Relaxed point defects in Ta3Fe8Ga (P3m1)

Each is one defect in a periodic cell, named by the atoms that it adds and removes. Nearby atoms may have rearranged, and its site needn't be the most stable one. Unless it was free, the lattice is the bulk crystal's, which may come from another functional.

One Fe vacancy (Fe63Ga8Ta24, net moment 125.7 μB), relaxed in r2SCAN:
95
Lattice="4.8299 8.3657 0 4.8299 -8.3657 0 0 0 -15.6765" pbc="T T T"
Fe 3.65 -6.262 -14.164
Fe 4.833 -4.213 -14.164
Fe 1.232 -2.073 -14.164
Fe 3.598 -2.073 -14.164
Fe 6.059 -2.079 -14.167
Fe 8.431 -2.079 -14.167
Fe 7.245 -0.025 -14.167
Fe 6.01 2.103 -14.164
Fe 4.826 4.153 -14.164
Fe 6.023 -6.266 -14.144
Fe 2.415 -0.017 -14.144
Fe 3.637 2.1 -14.144
Ta 2.415 -4.183 -12.671
Ta 0.014 0.008 -12.679
Ta 4.816 0.008 -12.679
Ta 2.415 4.167 -12.679
Fe 4.828 -2.79 -12.221
Fe 7.245 1.396 -12.221
Fe 4.832 5.576 -12.221
Fe 2.415 1.394 -12.092
Ta 4.844 -5.585 -11.652
Ta 2.415 -1.378 -11.652
Ta 7.245 -1.394 -11.708
Ta 4.816 2.78 -11.652
Fe 3.614 -3.491 -10.252
Fe 6.049 -3.505 -10.258
Fe 4.819 -1.375 -10.258
Fe 6.015 0.697 -10.258
Fe 8.475 0.697 -10.258
Fe 7.245 2.799 -10.252
Fe 3.611 4.86 -10.258
Fe 6.046 4.875 -10.252
Fe 4.841 6.991 -10.258
Fe 1.21 0.698 -10.057
Fe 3.62 0.698 -10.057
Fe 2.415 2.786 -10.057
Ga 7.245 -1.394 -8.794
Ga 4.796 -5.558 -8.748
Ga 2.415 -1.433 -8.748
Ga 4.863 2.808 -8.748
Fe 4.837 -2.784 -8.297
Fe 7.245 1.386 -8.297
Fe 4.822 5.581 -8.297
Ta 2.415 -4.183 -7.84
Ta 7.245 -4.105 -7.84
Ta 4.897 -0.039 -7.84
Ta 9.593 -0.039 -7.84
Fe 2.415 0.009 -6.515
Fe 1.215 2.087 -6.515
Fe 3.615 2.087 -6.515
Fe 3.661 -6.265 -6.342
Fe 4.841 -4.221 -6.342
Fe 1.235 -2.063 -6.342
Fe 3.595 -2.063 -6.342
Fe 6.061 -2.078 -6.329
Fe 8.429 -2.078 -6.329
Fe 7.245 -0.027 -6.329
Fe 5.999 2.101 -6.342
Fe 4.819 4.145 -6.342
Ta 2.415 -4.183 -4.859
Ta 0.018 0.01 -4.868
Ta 4.812 0.01 -4.868
Ta 2.415 4.162 -4.868
Fe 2.415 1.394 -4.493
Fe 4.827 -2.79 -4.398
Fe 7.245 1.398 -4.398
Fe 4.833 5.575 -4.398
Ta 4.835 -5.58 -3.869
Ta 2.415 -1.389 -3.869
Ta 7.245 -1.394 -3.864
Ta 4.825 2.786 -3.869
Fe 1.201 0.693 -2.452
Fe 3.629 0.693 -2.452
Fe 2.415 2.796 -2.452
Fe 3.61 -3.493 -2.431
Fe 6.05 -3.496 -2.429
Fe 4.827 -1.378 -2.429
Fe 6.022 0.692 -2.429
Fe 8.467 0.692 -2.429
Fe 7.245 2.803 -2.431
Fe 3.61 4.87 -2.429
Fe 6.05 4.873 -2.431
Fe 4.833 6.987 -2.429
Ga 4.831 -5.578 -0.92
Ga 2.415 -1.393 -0.92
Ga 7.245 -1.394 -0.915
Ga 4.828 2.788 -0.92
Fe 4.827 -2.79 -0.462
Fe 2.415 1.394 -0.467
Fe 7.245 1.397 -0.462
Fe 4.832 5.576 -0.462
Ta 2.415 -4.183 -0.003
Ta 0.004 0.002 -0.007
Ta 4.826 0.002 -0.007
Ta 2.415 4.179 -0.007
